Relaxed structures: P-1 HfZrO4(001) [baddeleyite (001)] on Pmc21 AlGaN2(100) [wurtzite (11-20)]

1 cell of HfZrO4(001) on 1 of AlGaN2(100), with [100] along [001]; the film is strained by +4.7% and −0.6% in the plane and −2.0% along its normal. The learned potential PET-MAD placed the film on the substrate, for up to three pairs of terminations. DFT then relaxed up to 6 Å on each side of the interface, with the rest of the substrate held and the rest of the film rigid, and the same atoms of each slab alone.

The strained slab of P-1 HfZrO4(001) [baddeleyite (001)] alone (8 Hf, 32 O and 8 Zr atoms), relaxed in r2SCAN+rVV10:
48
Lattice="5.0877 0 0 0 5.4351 0 0 0 33.6" pbc="T T F"
O 1.301 0.589 6.759
O 3.583 3.414 7.189
Hf 0.104 4.735 7.682
Zr 2.429 1.934 7.878
O 3.95 0.674 8.333
O 0.862 3.081 8.777
O 1.168 0.166 9.307
O 3.063 2.512 9.925
Zr 4.772 1.372 10.218
Hf 1.933 4.094 10.563
O 3.631 5.208 10.855
O 0.371 2.974 11.508
O 0.821 0.346 11.813
O 2.639 3.518 12.537
Hf 4.385 4.589 12.755
Zr 1.499 1.881 13.16
O 3.255 0.8 13.369
O 5.022 3.056 14.14
O 0.421 0.207 14.343
O 2.185 2.458 15.113
Zr 3.94 1.376 15.322
Hf 1.055 4.103 15.727
O 2.801 5.173 15.94
O 4.593 2.937 16.702
O 5.076 0.303 16.901
O 1.782 3.506 17.658
Hf 3.528 4.577 17.876
Zr 0.642 1.869 18.28
O 2.398 0.789 18.49
O 4.164 3.044 19.26
O 4.651 0.195 19.463
O 1.327 2.446 20.233
Zr 3.083 1.365 20.443
Hf 0.198 4.091 20.847
O 1.944 5.161 21.061
O 3.764 2.897 21.785
O 4.206 0.27 22.098
O 0.956 3.461 22.738
Hf 2.653 4.585 23.043
Zr 4.902 1.877 23.386
O 1.511 0.714 23.7
O 3.426 3.081 24.29
O 3.715 0.163 24.843
O 0.648 2.585 25.266
Zr 2.15 1.309 25.742
Hf 4.493 3.961 25.927
O 0.985 5.277 26.457
O 3.284 2.665 26.844

The interface (12 Al, 12 Ga, 8 Hf, 24 N, 32 O and 8 Zr atoms), relaxed in r2SCAN+rVV10:
96
Lattice="5.0877 0 0 0 5.4351 0 0 0 51.84" pbc="T T F"
N 0.616 0.947 6.764
N 3.158 4.485 6.764
Ga 2.424 0.736 6.944
Ga 4.968 4.695 6.944
Al 0.004 1.836 8.272
N 3.204 1.845 8.296
N 0.656 3.588 8.297
Al 2.545 3.597 8.271
Ga 2.541 0.906 9.897
N 0.579 0.953 9.874
N 3.122 4.481 9.873
Ga 5.083 4.528 9.897
N 3.194 1.85 11.447
Al 5.086 1.818 11.448
N 0.649 3.585 11.447
Al 2.541 3.617 11.448
N 0.58 0.944 13.016
Ga 2.542 0.915 13.016
N 3.124 4.491 13.016
Ga 5.086 4.52 13.016
Al 0 1.816 14.587
N 3.199 1.854 14.587
N 0.655 3.581 14.587
Al 2.544 3.619 14.587
N 0.58 0.944 16.157
Ga 2.542 0.915 16.157
N 3.124 4.491 16.157
Ga 5.086 4.52 16.157
Al 0 1.816 17.728
N 3.199 1.854 17.728
N 0.655 3.581 17.728
Al 2.544 3.619 17.728
N 0.587 0.944 19.302
Ga 2.547 0.915 19.3
Ga 0 4.521 19.302
N 3.132 4.498 19.278
Al 2.542 3.622 20.834
Al 0.01 1.826 20.868
N 3.204 1.853 20.877
N 0.653 3.594 20.876
N 0.605 0.948 22.448
N 3.134 4.502 22.365
Ga 2.568 0.914 22.457
Ga 5.087 4.531 22.481
Al 0.03 1.871 23.949
Al 2.542 3.62 23.911
N 0.679 3.627 24.03
N 3.216 1.853 24.079
O 3.442 4.611 25.087
O 0.61 1.628 25.652
Zr 2.576 0.865 25.962
Hf 4.923 3.658 26.194
O 1.413 4.726 26.648
O 3.299 2.459 27.119
O 3.797 5.244 27.487
O 0.539 2.919 28.167
Hf 2.283 4.025 28.45
Zr 4.523 1.325 28.811
O 1.147 0.213 29.088
O 2.944 2.462 29.777
O 3.409 5.034 30.031
O 0.109 1.881 30.793
Zr 1.864 0.8 31.002
Hf 4.067 3.526 31.407
O 0.725 4.596 31.62
O 2.517 2.361 32.382
O 3 5.161 32.581
O 4.794 2.93 33.338
Hf 1.452 4.001 33.556
Zr 3.653 1.293 33.96
O 0.322 0.213 34.17
O 2.088 2.468 34.94
O 2.575 5.054 35.143
O 4.339 1.87 35.913
Zr 1.007 0.789 36.123
Hf 3.209 3.515 36.527
O 4.956 4.585 36.741
O 1.659 2.349 37.502
O 2.143 5.15 37.702
O 3.936 2.918 38.459
Hf 0.594 3.989 38.676
Zr 2.796 1.282 39.081
O 4.552 0.201 39.29
O 1.261 2.483 40.03
O 1.703 5.047 40.335
O 3.52 1.892 40.99
Zr 0.133 0.75 41.286
Hf 2.362 3.472 41.638
O 4.089 4.598 41.927
O 0.901 2.267 42.542
O 1.244 5.122 43.06
O 3.221 2.758 43.503
Hf 4.756 3.992 43.927
Zr 2.006 1.357 44.184
O 3.635 0.038 44.664
O 0.793 2.683 45.077

The strained slab of P-1 HfZrO4(001) [baddeleyite (001)] alone (8 Hf, 32 O and 8 Zr atoms), relaxed in r2SCAN+rVV10:
48
Lattice="5.0877 0 0 0 5.4351 0 0 0 33.6" pbc="T T F"
O 3.872 4.817 6.771
O 1.009 2.023 7.21
Zr 2.663 0.702 7.657
Hf 4.988 3.512 7.929
O 1.441 4.741 8.336
O 3.413 2.379 8.792
O 3.755 5.237 9.301
O 0.557 2.929 9.934
Hf 2.289 4.036 10.209
Zr 4.52 1.321 10.56
O 1.139 0.194 10.844
O 2.947 2.464 11.51
O 3.399 5.029 11.809
O 0.105 1.875 12.552
Zr 1.86 0.794 12.761
Hf 4.062 3.52 13.165
O 0.721 4.59 13.379
O 2.513 2.355 14.14
O 2.996 5.155 14.34
O 4.79 2.923 15.097
Hf 1.448 3.995 15.315
Zr 3.649 1.287 15.719
O 0.318 0.206 15.929
O 2.084 2.462 16.699
O 2.571 5.048 16.902
O 4.335 1.863 17.672
Zr 1.003 0.782 17.882
Hf 3.205 3.508 18.286
O 4.952 4.579 18.5
O 1.655 2.343 19.261
O 2.138 5.143 19.46
O 3.932 2.912 20.217
Hf 0.59 3.983 20.435
Zr 2.792 1.275 20.84
O 4.548 0.194 21.049
O 1.257 2.477 21.789
O 1.699 5.04 22.094
O 3.516 1.886 22.749
Zr 0.129 0.743 23.045
Hf 2.358 3.466 23.396
O 4.085 4.591 23.686
O 0.897 2.26 24.301
O 1.24 5.115 24.819
O 3.217 2.751 25.262
Hf 4.752 3.986 25.686
Zr 2.002 1.351 25.942
O 3.631 0.032 26.423
O 0.789 2.676 26.835

The interface (12 Al, 12 Ga, 8 Hf, 24 N, 32 O and 8 Zr atoms), relaxed in r2SCAN+rVV10:
96
Lattice="5.0877 0 0 0 5.4351 0 0 0 51.84" pbc="T T F"
N 3.234 1.844 6.725
N 0.689 3.591 6.726
Al 4.994 1.993 6.937
Al 2.449 3.441 6.94
Ga 2.554 0.9 8.242
Ga 0.01 4.534 8.243
N 0.597 0.937 8.293
N 3.14 4.497 8.295
Al 0.003 1.819 9.884
N 3.195 1.841 9.859
N 0.65 3.593 9.859
Al 2.546 3.615 9.885
N 0.588 0.94 11.437
Ga 2.547 0.913 11.434
Ga 0.003 4.521 11.434
N 3.132 4.494 11.437
Al 0 1.816 13.002
N 3.199 1.854 13.002
N 0.655 3.581 13.002
Al 2.544 3.619 13.002
N 0.58 0.944 14.573
Ga 2.542 0.915 14.573
N 3.124 4.491 14.573
Ga 5.086 4.52 14.573
Al 0 1.816 16.144
N 3.199 1.854 16.144
N 0.655 3.581 16.144
Al 2.544 3.619 16.144
N 0.58 0.944 17.714
Ga 2.542 0.915 17.714
N 3.124 4.491 17.714
Ga 5.086 4.52 17.714
Al 0.001 1.817 19.289
N 3.196 1.848 19.29
N 0.652 3.582 19.268
Al 2.541 3.618 19.286
Ga 5.076 4.52 20.826
N 0.582 0.943 20.866
Ga 2.541 0.906 20.854
N 3.121 4.489 20.855
Al 0.013 1.826 22.446
N 3.207 1.857 22.437
N 0.648 3.585 22.365
Al 2.53 3.617 22.452
Ga 2.536 0.876 23.92
Ga 5.036 4.548 23.89
N 0.589 0.946 24.046
N 3.137 4.481 23.979
O 0.884 3.506 25.134
O 3.179 1.048 25.719
Hf 0.003 1.842 25.992
Zr 2.347 4.486 26.216
O 3.925 3.403 26.66
O 0.716 0.262 27.138
O 1.207 2.849 27.524
O 3.015 5.193 28.219
Zr 4.766 4.087 28.491
Hf 1.924 1.36 28.848
O 3.636 2.45 29.119
O 0.357 0.24 29.809
O 0.822 3.045 30.064
O 2.632 0.785 30.81
Hf 4.378 1.856 31.028
Zr 1.492 4.583 31.432
O 3.248 3.503 31.642
O 5.015 0.323 32.412
O 0.414 2.909 32.615
O 2.178 5.16 33.385
Zr 3.933 4.079 33.595
Hf 1.048 1.37 33.999
O 2.794 2.44 34.212
O 4.586 0.205 34.974
O 5.069 3.005 35.173
O 1.775 0.773 35.93
Hf 3.521 1.844 36.148
Zr 0.635 4.572 36.552
O 2.391 3.491 36.762
O 4.157 0.311 37.532
O 4.644 2.898 37.735
O 1.32 5.148 38.505
Zr 3.076 4.067 38.715
Hf 0.191 1.358 39.119
O 1.937 2.428 39.333
O 3.757 0.164 40.057
O 4.199 2.973 40.37
O 0.949 0.729 41.01
Hf 2.646 1.852 41.315
Zr 4.894 4.579 41.658
O 1.504 3.416 41.972
O 3.419 0.348 42.562
O 3.708 2.865 43.115
O 0.641 5.287 43.538
Zr 2.143 4.011 44.014
Hf 4.487 1.228 44.199
O 0.978 2.545 44.729
O 3.277 5.367 45.116
